Relaxed structures from a DFT study of N on C's site next to O on C's site in SiC (P63mc)

They can include metastable forms and reference structures, such as a clean host or a free molecule. Learned potentials proposed many of the starting structures, and made any amorphous part.

A periodic cell (C198NOSi200, charge +2, net moment 1 μB), relaxed in HSE06:
400
Lattice="15.3642 0 0 -7.6821 13.3058 0 0 0 20.1129" pbc="T T T"
Si 0.001 0.002 0
Si 9.217 0 0.001
Si 12.291 0.001 0.003
Si -1.536 2.662 0.001
Si 1.537 2.661 -0.002
Si 7.682 2.661 0
Si 10.756 2.661 0.003
Si -3.072 5.323 0
Si 9.219 5.323 0
Si -4.608 7.984 -0.001
Si -1.537 7.984 -0.002
Si 7.683 7.984 -0.002
Si 3.072 10.645 -0.001
Si 6.146 10.646 -0.001
C 0.002 0.004 1.891
C 3.074 0.001 1.886
C 6.147 0 1.885
C 9.22 0.002 1.889
C 12.294 0.005 1.893
C -1.533 2.664 1.893
C 1.538 2.662 1.889
C 4.612 2.662 1.885
C 7.686 2.661 1.888
C 10.76 2.662 1.894
C -3.07 5.322 1.891
C 0.002 5.323 1.889
C 3.076 5.324 1.884
C 6.149 5.324 1.885
C 9.221 5.323 1.888
C -4.607 7.984 1.888
C -1.536 7.983 1.888
C 1.538 7.985 1.885
C 4.612 7.986 1.885
C 7.684 7.985 1.886
C -6.144 10.647 1.886
C -3.072 10.645 1.885
C 0.001 10.645 1.886
C 3.075 10.647 1.887
C 6.148 10.647 1.887
Si 0.002 1.777 2.516
Si 3.078 1.774 2.508
Si 6.149 1.774 2.51
Si 9.222 1.775 2.515
Si 12.298 1.778 2.521
Si -1.534 4.437 2.514
Si 1.542 4.438 2.507
Si 4.613 4.437 2.509
Si 7.684 4.436 2.511
Si 10.756 4.437 2.514
Si -3.071 7.097 2.514
Si 0.003 7.1 2.509
Si 3.077 7.099 2.509
Si 6.148 7.098 2.51
Si 9.22 7.098 2.512
Si -4.608 9.759 2.512
Si -1.535 9.759 2.511
Si 1.538 9.76 2.51
Si 4.612 9.76 2.511
Si 7.684 9.759 2.512
Si -6.144 12.42 2.512
Si -3.071 12.419 2.511
Si 0.001 12.419 2.512
Si 3.075 12.421 2.514
Si 6.148 12.42 2.514
C 0.004 1.781 4.423
C 3.081 1.775 4.405
C 6.152 1.773 4.404
C 9.227 1.776 4.414
C 12.305 1.783 4.431
C -1.53 4.44 4.42
C 1.544 4.439 4.405
C 4.615 4.437 4.404
C 7.686 4.436 4.406
C 10.758 4.436 4.413
C -3.07 7.094 4.415
C 0.005 7.101 4.407
C 3.078 7.1 4.404
C 6.149 7.099 4.405
C 9.221 7.098 4.407
C -4.608 9.758 4.407
C -1.534 9.757 4.408
C 1.54 9.762 4.405
C 4.613 9.762 4.406
C 7.684 9.76 4.406
C -6.144 12.422 4.409
C -3.07 12.419 4.406
C 0.003 12.42 4.407
C 3.078 12.424 4.409
C 6.149 12.423 4.41
Si 0.002 -0.001 5.026
Si 3.078 -0.001 5.022
Si 6.149 0 5.023
Si 9.221 -0.001 5.025
Si 12.296 -0.001 5.028
Si -1.524 2.674 5.039
Si 1.552 2.665 5.01
Si 4.62 2.663 5.018
Si 7.686 2.662 5.022
Si 10.759 2.665 5.029
Si -3.074 5.321 5.025
Si 0.012 5.332 5.009
Si 3.084 5.329 5.018
Si 6.151 5.326 5.022
Si 9.218 5.326 5.023
Si -4.61 7.985 5.024
Si -1.533 7.986 5.023
Si 1.545 7.991 5.019
Si 4.615 7.988 5.022
Si 7.684 7.987 5.023
Si -6.144 10.646 5.024
Si -3.071 10.645 5.024
Si 0.003 10.646 5.024
Si 3.077 10.648 5.023
Si 6.149 10.646 5.025
C -0.001 0.008 6.919
C 3.076 0.003 6.913
C 6.149 -0.001 6.913
C 9.22 0.001 6.915
C 12.296 0.008 6.919
C 1.561 2.666 6.913
C 4.625 2.661 6.907
C 7.689 2.66 6.912
C 10.765 2.664 6.938
C 0.018 5.336 6.916
C 3.086 5.329 6.91
C 6.153 5.325 6.912
C 9.221 5.323 6.914
C 12.292 5.314 6.938
C -4.607 7.983 6.915
C -1.532 7.978 6.916
C 1.545 7.993 6.909
C 4.616 7.99 6.912
C 7.686 7.987 6.913
C -6.145 10.648 6.914
C -3.071 10.643 6.914
C 0.002 10.644 6.913
C 3.076 10.651 6.912
C 6.148 10.651 6.914
C -1.508 2.691 7.005
Si 1.542 0.885 7.527
Si 4.616 0.888 7.538
Si 7.682 0.886 7.541
Si 10.753 0.878 7.541
Si 0.071 3.584 7.475
Si 3.109 3.559 7.529
Si 6.157 3.553 7.537
Si 9.211 3.554 7.539
Si 12.28 3.553 7.533
Si -1.531 6.209 7.525
Si 1.565 6.231 7.531
Si 4.624 6.219 7.538
Si 7.684 6.216 7.54
Si 10.746 6.215 7.539
Si -3.072 8.87 7.538
Si 0.006 8.872 7.537
Si 3.083 8.879 7.538
Si 6.151 8.876 7.541
Si 9.219 8.874 7.54
Si -4.608 11.532 7.538
Si -1.535 11.53 7.54
Si 1.538 11.53 7.541
Si 4.611 11.532 7.542
Si 7.684 11.533 7.541
Si 13.829 0.88 7.552
O 0.397 3.748 9.263
C 1.513 0.928 9.421
C 4.609 0.89 9.431
C 7.678 0.886 9.434
C 10.752 0.894 9.437
C 13.789 0.884 9.441
N 12.193 3.54 9.444
C 3.126 3.563 9.425
C 6.161 3.555 9.43
C 9.21 3.554 9.433
C -1.524 6.133 9.418
C 1.565 6.231 9.428
C 4.626 6.221 9.431
C 7.688 6.216 9.433
C 10.761 6.191 9.433
C -3.068 8.855 9.431
C 0 8.857 9.431
C 3.081 8.876 9.431
C 6.152 8.88 9.433
C 9.222 8.872 9.433
C -4.614 11.539 9.431
C -1.538 11.527 9.432
C 1.534 11.528 9.434
C 4.603 11.528 9.436
C 7.679 11.55 9.434
Si 1.652 2.666 10.044
Si 0.057 5.38 10.049
Si 3.075 0.006 10.054
Si 15.354 0.012 10.066
Si 10.679 2.638 10.073
Si 13.626 2.588 10.137
Si 4.644 2.66 10.058
Si 7.673 2.656 10.061
Si 3.106 5.339 10.059
Si 6.155 5.328 10.058
Si 9.208 5.327 10.065
Si 12.277 5.329 10.068
Si -4.61 7.984 10.059
Si -1.533 7.973 10.055
Si 1.551 8.003 10.058
Si 4.619 7.994 10.057
Si 7.684 7.99 10.058
Si -6.148 10.65 10.057
Si -3.073 10.642 10.056
Si -0.005 10.64 10.057
Si 3.069 10.642 10.06
Si 6.145 10.65 10.06
Si -1.54 13.3 10.056
Si 1.521 13.298 10.061
Si 4.583 13.282 10.074
C 3.064 0.003 11.934
C 15.355 0.005 11.939
C 1.511 2.68 11.899
C 4.608 2.662 11.939
C 7.675 2.659 11.943
C 10.747 2.661 11.936
C 0.004 5.288 11.905
C 3.078 5.325 11.938
C 6.147 5.324 11.941
C 9.215 5.321 11.944
C 12.286 5.3 11.926
C -1.538 7.967 11.933
C 1.537 7.978 11.939
C 4.611 7.985 11.941
C 7.681 7.985 11.942
C 10.752 7.978 11.939
C -3.077 10.64 11.938
C -0.005 10.637 11.94
C 3.067 10.639 11.943
C 6.143 10.646 11.943
C 9.215 10.646 11.94
C -1.542 13.303 11.94
C 1.529 13.301 11.944
C 13.777 2.651 11.972
C 4.595 13.297 11.951
Si 12.255 1.749 12.604
Si -0.014 1.77 12.562
Si 3.072 1.773 12.561
Si 6.14 1.769 12.577
Si 9.2 1.766 12.578
Si -1.544 4.43 12.575
Si 1.549 4.44 12.572
Si 4.615 4.437 12.574
Si 7.676 4.434 12.577
Si 10.739 4.432 12.582
Si -3.08 7.094 12.568
Si 0.002 7.092 12.561
Si 3.078 7.1 12.574
Si 6.146 7.098 12.575
Si 9.213 7.098 12.576
Si -4.614 9.757 12.572
Si -1.54 9.753 12.57
Si 1.532 9.754 12.576
Si 4.607 9.757 12.576
Si 7.679 9.758 12.575
Si -6.151 12.417 12.572
Si -3.077 12.416 12.57
Si -0.009 12.412 12.575
Si 3.06 12.407 12.582
Si 6.137 12.414 12.579
C -0.007 1.779 14.448
C 3.062 1.778 14.449
C -0.002 7.085 14.449
C 6.14 1.772 14.463
C 9.213 1.772 14.464
C 12.275 1.767 14.479
C -1.539 4.434 14.455
C 1.534 4.434 14.454
C 4.608 4.435 14.461
C 7.679 4.433 14.464
C 10.752 4.431 14.464
C -3.077 7.088 14.454
C 3.072 7.095 14.461
C 6.144 7.096 14.463
C 9.215 7.094 14.463
C -4.613 9.755 14.46
C -1.54 9.751 14.458
C 1.532 9.753 14.463
C 4.606 9.757 14.464
C 7.679 9.758 14.463
C -6.152 12.419 14.459
C -3.079 12.417 14.459
C -0.006 12.415 14.463
C 3.065 12.414 14.468
C 6.14 12.42 14.465
Si 3.067 -0.001 15.081
Si 15.359 0 15.084
Si 1.531 2.662 15.083
Si 4.605 2.661 15.083
Si 7.676 2.66 15.089
Si 10.744 2.658 15.098
Si 13.819 2.659 15.086
Si -0.002 5.319 15.086
Si 3.074 5.323 15.085
Si 6.144 5.323 15.088
Si 9.213 5.322 15.09
Si 12.287 5.32 15.088
Si -1.539 7.978 15.08
Si 1.535 7.979 15.083
Si 4.609 7.983 15.088
Si 7.679 7.984 15.088
Si 10.751 7.982 15.085
Si -3.077 10.642 15.084
Si -0.004 10.64 15.086
Si 3.069 10.64 15.09
Si 6.143 10.643 15.089
Si 9.215 10.643 15.086
Si -1.542 13.303 15.087
Si 1.53 13.301 15.09
Si 4.601 13.297 15.097
C -0.003 0.002 16.967
C 3.07 0.001 16.965
C 9.215 -0.001 16.973
C 1.533 2.661 16.965
C 4.605 2.66 16.967
C 7.68 2.66 16.972
C 10.75 2.661 16.977
C 13.825 2.66 16.968
C -0.002 5.32 16.967
C 3.071 5.321 16.968
C 6.144 5.322 16.971
C 9.217 5.321 16.972
C 12.29 5.32 16.969
C -4.61 7.982 16.968
C -1.538 7.98 16.964
C 1.533 7.98 16.967
C 4.608 7.983 16.971
C 7.681 7.983 16.971
C -6.147 10.645 16.969
C -3.074 10.643 16.967
C -0.003 10.642 16.969
C 3.07 10.643 16.973
C 6.144 10.645 16.972
C -1.539 13.304 16.97
C 4.606 13.303 16.977
Si 1.535 0.887 17.598
Si 4.607 0.886 17.598
Si 7.679 0.886 17.601
Si 10.751 0.885 17.605
Si 13.825 0.886 17.602
Si -0.002 3.547 17.599
Si 3.071 3.547 17.598
Si 6.143 3.547 17.599
Si 9.215 3.548 17.605
Si 12.288 3.547 17.603
Si -1.538 6.208 17.599
Si 1.535 6.208 17.599
Si 4.608 6.209 17.599
Si 7.681 6.21 17.601
Si 10.753 6.209 17.601
Si -3.074 8.87 17.597
Si -0.002 8.869 17.598
Si 3.071 8.869 17.6
Si 6.145 8.87 17.601
Si 9.218 8.871 17.599
Si -4.61 11.532 17.597
Si -1.538 11.53 17.599
Si 1.534 11.53 17.601
Si 4.607 11.529 17.604
Si 7.681 11.532 17.6
C 1.536 0.888 19.49
C 4.609 0.887 19.49
C 7.682 0.887 19.492
C 10.754 0.887 19.496
C 13.828 0.888 19.494
C 0 3.548 19.492
C 3.072 3.548 19.49
C 6.146 3.548 19.491
C 9.219 3.548 19.496
C 12.292 3.548 19.494
C -1.536 6.209 19.491
C 1.536 6.209 19.49
C 4.609 6.21 19.49
C 7.683 6.21 19.492
C 10.756 6.209 19.493
C -3.072 8.87 19.489
C -0.001 8.87 19.49
C 3.072 8.87 19.491
C 6.146 8.872 19.492
C 9.22 8.871 19.491
C -4.609 11.532 19.489
C -1.537 11.531 19.49
C 1.536 11.532 19.492
C 4.609 11.533 19.495
C 7.682 11.534 19.492
Si 3.073 0 20.11
Si 6.145 -0.001 20.111
Si 4.61 2.661 20.11
Si 0 5.323 20.111
Si 3.074 5.323 20.109
Si 6.146 5.323 20.11
Si 1.536 7.984 20.11
Si 4.61 7.984 20.11
Si -6.145 10.646 20.111
Si -3.073 10.645 20.11
Si -0.001 10.644 20.111

A periodic cell (C198NOSi200, charge +1), relaxed in HSE06:
400
Lattice="15.3642 0 0 -7.6821 13.3058 0 0 0 20.1129" pbc="T T T"
Si -0.003 0.003 0.006
Si 3.08 0.047 0.025
Si 12.297 0.001 -0.001
Si -1.538 2.667 0.001
Si 1.519 2.653 0.021
Si 3.082 5.311 0.005
Si 6.196 5.353 0.008
Si -1.532 7.997 -0.001
Si 1.546 7.978 0.001
Si -6.135 10.67 0.003
Si -3.066 10.668 0.005
O 5.13 2.815 1.613
N 6.304 5.392 1.808
C 6.153 0.032 1.874
C 9.225 0.004 1.882
C 3.086 0.12 1.919
C 1.381 2.661 1.892
C 7.746 2.695 1.861
C 10.762 2.67 1.878
C 13.777 2.666 1.886
C -3.083 5.339 1.881
C -0.045 5.342 1.883
C 3.042 5.253 1.877
C 9.237 5.34 1.871
C 4.622 7.933 1.877
C -4.602 8.009 1.882
C -1.541 8.006 1.886
C 1.548 7.959 1.888
C 7.694 7.995 1.877
C 0.004 10.648 1.884
C 3.079 10.626 1.884
C 6.141 10.632 1.884
C -6.136 10.679 1.889
C -3.074 10.691 1.892
C 4.603 13.3 1.886
C 7.661 13.301 1.894
Si -0.09 1.761 2.526
Si 6.284 1.773 2.481
Si 9.255 1.781 2.51
Si 12.271 1.77 2.516
Si -1.568 4.439 2.517
Si 1.441 4.424 2.512
Si 10.758 4.443 2.51
Si 7.699 4.477 2.476
Si 3.086 7.046 2.517
Si -3.074 7.111 2.514
Si -0.013 7.107 2.517
Si 6.173 7.063 2.48
Si 9.233 7.114 2.505
Si 1.542 9.743 2.514
Si 4.614 9.728 2.513
Si -4.606 9.783 2.517
Si -1.543 9.778 2.517
Si 7.687 9.769 2.513
Si 0.013 12.42 2.514
Si 3.075 12.405 2.514
Si 6.133 12.403 2.519
Si -6.146 12.458 2.529
Si -3.085 12.472 2.53
Si 4.124 3.941 2.629
Si 2.872 1.892 2.684
C -0.044 1.763 4.419
C 6.106 1.784 4.352
C 9.203 1.772 4.399
C 12.268 1.766 4.408
C -1.558 4.43 4.409
C 1.504 4.414 4.407
C 4.579 4.359 4.389
C 7.663 4.44 4.362
C 10.742 4.433 4.401
C -3.08 7.098 4.405
C -0.011 7.091 4.407
C 3.066 7.066 4.402
C 6.136 7.058 4.367
C 9.216 7.096 4.396
C 1.531 9.746 4.404
C 4.602 9.736 4.402
C 7.67 9.743 4.403
C -4.617 9.76 4.407
C -1.545 9.76 4.407
C -6.169 12.406 4.418
C -3.093 12.426 4.417
C -0.01 12.418 4.402
C 3.062 12.408 4.404
C 6.128 12.404 4.409
C 2.99 1.728 4.532
Si 7.666 2.668 5.005
Si 10.74 2.66 5.029
Si 13.796 2.657 5.039
Si -0.025 5.318 5.034
Si 3.044 5.297 5.027
Si 6.119 5.291 4.989
Si 9.207 5.324 5.014
Si 12.276 5.323 5.029
Si -1.545 7.984 5.029
Si 1.529 7.97 5.025
Si 4.603 7.959 5.014
Si 7.671 7.965 5.013
Si 10.749 7.985 5.027
Si -3.082 10.644 5.032
Si -0.005 10.638 5.027
Si 3.067 10.632 5.026
Si 6.135 10.63 5.029
Si 9.203 10.632 5.032
Si -1.552 13.3 5.018
Si 1.529 13.301 5.027
Si 4.595 13.297 5.031
Si 7.658 13.295 5.04
Si 1.473 2.649 5.083
Si 4.562 2.613 5.075
Si -4.647 13.27 5.078
C 6.137 0.001 6.904
C 4.598 2.637 6.938
C 7.665 2.657 6.892
C 10.742 2.657 6.912
C 13.809 2.658 6.923
C -0.015 5.317 6.918
C 3.062 5.303 6.909
C 6.125 5.303 6.884
C 9.203 5.316 6.9
C 12.279 5.32 6.914
C -1.544 7.981 6.913
C 1.531 7.973 6.91
C 4.604 7.968 6.901
C 7.668 7.97 6.9
C 10.745 7.98 6.911
C -3.081 10.641 6.917
C -0.005 10.64 6.911
C 3.067 10.636 6.91
C 6.136 10.635 6.913
C 9.207 10.634 6.917
C 1.528 13.301 6.91
C 4.599 13.299 6.915
C 7.668 13.297 6.923
C 1.505 2.657 6.951
C -4.624 13.282 6.95
Si 7.674 0.883 7.536
Si 10.746 0.882 7.543
Si 13.815 0.882 7.55
Si 6.134 3.538 7.542
Si 9.206 3.544 7.533
Si 12.276 3.546 7.547
Si -1.549 6.208 7.545
Si 1.525 6.2 7.543
Si 4.599 6.196 7.533
Si 7.664 6.197 7.527
Si 10.742 6.206 7.538
Si -3.08 8.866 7.544
Si -0.005 8.865 7.542
Si 3.068 8.861 7.537
Si 6.136 8.86 7.537
Si 9.206 8.86 7.539
Si -1.542 11.527 7.54
Si 1.532 11.525 7.541
Si 4.602 11.524 7.543
Si 7.671 11.522 7.548
Si 1.52 0.875 7.563
Si 4.598 0.866 7.562
Si -0.024 3.547 7.564
Si 3.055 3.535 7.556
Si -4.621 11.513 7.562
C 1.529 0.881 9.449
C 4.604 0.878 9.447
C 7.677 0.885 9.428
C 10.75 0.884 9.433
C 13.821 0.884 9.44
C -0.012 3.547 9.449
C 3.066 3.542 9.443
C 6.14 3.543 9.432
C 9.21 3.544 9.426
C 12.283 3.547 9.437
C -1.543 6.208 9.436
C 1.532 6.203 9.434
C 4.603 6.202 9.427
C 7.672 6.203 9.422
C 10.747 6.206 9.43
C -3.077 8.867 9.435
C -0.003 8.867 9.433
C 3.07 8.865 9.429
C 6.139 8.864 9.429
C 9.21 8.864 9.431
C -4.616 11.521 9.447
C -1.54 11.529 9.432
C 1.533 11.528 9.432
C 4.605 11.527 9.434
C 7.676 11.526 9.439
Si 9.211 5.319 10.048
Si 1.528 2.657 10.065
Si 4.605 2.655 10.06
Si 7.677 2.658 10.053
Si 10.748 2.659 10.053
Si 13.818 2.658 10.063
Si -0.007 5.321 10.062
Si 3.068 5.318 10.058
Si 6.14 5.318 10.052
Si 12.285 5.321 10.055
Si -1.54 7.982 10.056
Si 1.534 7.979 10.055
Si 4.604 7.977 10.052
Si 7.675 7.977 10.05
Si 10.749 7.98 10.053
Si -3.076 10.64 10.06
Si -0.002 10.641 10.054
Si 3.07 10.64 10.054
Si 6.14 10.639 10.056
Si 9.211 10.637 10.061
Si -4.616 13.298 10.066
Si -1.538 13.301 10.059
Si 1.532 13.302 10.053
Si 4.604 13.302 10.057
Si 7.674 13.301 10.064
C 15.362 -0.001 11.949
C 4.609 2.66 11.945
C 7.682 2.66 11.939
C 10.754 2.661 11.938
C 13.826 2.66 11.947
C -3.074 5.323 11.941
C 0 5.323 11.947
C 3.072 5.321 11.944
C 6.144 5.322 11.939
C 9.217 5.322 11.935
C -4.61 7.984 11.94
C -1.536 7.984 11.943
C 1.537 7.981 11.942
C 4.608 7.981 11.939
C 7.681 7.982 11.937
C -3.071 10.645 11.945
C 0 10.643 11.941
C 3.072 10.642 11.941
C 6.144 10.642 11.943
C 9.217 10.644 11.946
C -1.535 13.304 11.944
C 1.536 13.304 11.939
C 4.608 13.304 11.942
C 3.072 -0.001 11.95
C 1.536 2.661 11.95
Si 0 1.774 12.576
Si 3.073 1.774 12.576
Si 6.147 1.774 12.569
Si 9.22 1.772 12.565
Si 12.291 1.773 12.57
Si -1.537 4.436 12.572
Si 1.537 4.436 12.576
Si 4.61 4.436 12.57
Si 7.683 4.436 12.564
Si 10.755 4.436 12.565
Si -3.073 7.098 12.569
Si 0 7.097 12.572
Si 3.073 7.095 12.572
Si 6.146 7.098 12.565
Si 9.219 7.097 12.565
Si -4.609 9.758 12.571
Si -1.535 9.758 12.572
Si 1.537 9.756 12.57
Si 4.609 9.755 12.57
Si 7.682 9.757 12.57
Si -6.146 12.418 12.576
Si -3.072 12.419 12.573
Si 0.002 12.417 12.57
Si 3.073 12.416 12.568
Si 6.145 12.417 12.573
C 0.007 1.778 14.47
C 3.08 1.78 14.47
C 6.153 1.777 14.463
C 9.227 1.774 14.456
C 12.297 1.775 14.462
C -1.532 4.438 14.464
C 1.542 4.439 14.47
C 4.616 4.44 14.465
C 7.689 4.439 14.456
C 10.76 4.438 14.457
C -3.069 7.101 14.461
C 0.003 7.099 14.465
C 3.078 7.095 14.468
C 6.152 7.104 14.457
C 9.224 7.102 14.458
C -4.605 9.763 14.464
C -1.533 9.762 14.465
C 1.541 9.758 14.463
C 4.614 9.757 14.464
C 7.688 9.763 14.463
C -6.14 12.424 14.468
C -3.068 12.424 14.466
C 0.006 12.42 14.463
C 3.078 12.418 14.461
C 6.15 12.42 14.465
Si 0.005 0.003 15.087
Si 3.079 0.006 15.087
Si 6.153 0.003 15.081
Si 9.226 0.001 15.079
Si 12.296 0.001 15.082
Si -1.531 2.664 15.084
Si 1.543 2.666 15.091
Si 4.619 2.667 15.082
Si 7.695 2.664 15.07
Si 10.763 2.663 15.076
Si -3.068 5.327 15.079
Si 0.004 5.326 15.085
Si 3.08 5.323 15.091
Si 6.155 5.333 15.071
Si 9.227 5.328 15.074
Si -4.604 7.989 15.081
Si -1.533 7.988 15.083
Si 1.541 7.984 15.085
Si 4.615 7.984 15.085
Si 7.689 7.99 15.079
Si -3.069 10.65 15.086
Si 0.005 10.646 15.083
Si 3.078 10.645 15.082
Si 6.15 10.647 15.083
Si -6.139 10.651 15.086
C 0.008 0.006 16.975
C 3.084 0.015 16.979
C 6.158 0.006 16.972
C 9.23 0.003 16.967
C 12.3 0.003 16.97
C -1.527 2.666 16.971
C 1.549 2.668 16.986
C 4.633 2.673 16.98
C 7.705 2.667 16.956
C 10.769 2.665 16.963
C -3.064 5.33 16.966
C 0.007 5.328 16.973
C 3.086 5.32 16.99
C 6.163 5.341 16.956
C 9.233 5.333 16.961
C -4.6 7.995 16.968
C -1.53 7.992 16.971
C 1.544 7.983 16.973
C 4.619 7.982 16.976
C 7.694 7.997 16.966
C 0.009 10.648 16.971
C 3.081 10.645 16.97
C 6.153 10.649 16.971
C -6.134 10.659 16.975
C -3.067 10.657 16.975
Si 1.542 0.893 17.606
Si 4.626 0.894 17.591
Si 7.699 0.893 17.587
Si 10.766 0.892 17.594
Si 13.834 0.892 17.6
Si 3.089 3.545 17.609
Si 0.005 3.556 17.602
Si 6.186 3.576 17.563
Si 9.241 3.559 17.582
Si 12.302 3.557 17.593
Si -1.53 6.218 17.596
Si 1.544 6.211 17.602
Si 4.627 6.209 17.606
Si 7.702 6.226 17.586
Si 10.768 6.222 17.591
Si -3.065 8.883 17.599
Si 0.009 8.873 17.599
Si 3.081 8.871 17.598
Si 6.155 8.876 17.596
Si 9.23 8.885 17.597
Si -4.6 11.549 17.609
Si -1.526 11.536 17.597
Si 1.546 11.534 17.596
Si 4.616 11.534 17.598
Si 7.688 11.538 17.601
C 1.537 0.895 19.5
C 4.64 0.91 19.504
C 7.703 0.898 19.482
C 10.766 0.894 19.487
C 13.831 0.893 19.493
C 3.111 3.523 19.545
C 0.006 3.557 19.494
C 6.216 3.594 19.451
C 9.251 3.566 19.474
C 12.302 3.561 19.485
C -1.532 6.223 19.488
C 1.549 6.2 19.496
C 4.633 6.196 19.517
C 7.709 6.232 19.476
C 10.771 6.23 19.483
C -3.064 8.893 19.493
C 0.012 8.872 19.493
C 3.082 8.865 19.491
C 6.153 8.872 19.489
C 9.234 8.895 19.49
C -1.523 11.541 19.491
C 1.547 11.534 19.49
C 4.615 11.533 19.49
C 7.685 11.539 19.494
C -4.597 11.572 19.509
Si 4.715 2.688 19.986
Si 6.174 0.003 20.098
Si 9.236 0.002 20.106
Si 7.735 2.674 20.082
Si 10.775 2.669 20.104
Si -3.066 5.335 20.108
Si -0.004 5.33 20.111
Si 9.243 5.341 20.097
Si -4.598 8.004 20.109
Si 4.618 7.981 20.107
Si 7.701 8.004 20.104
Si 0.012 10.646 20.11
Si 3.082 10.64 20.11
Si 6.15 10.646 20.111
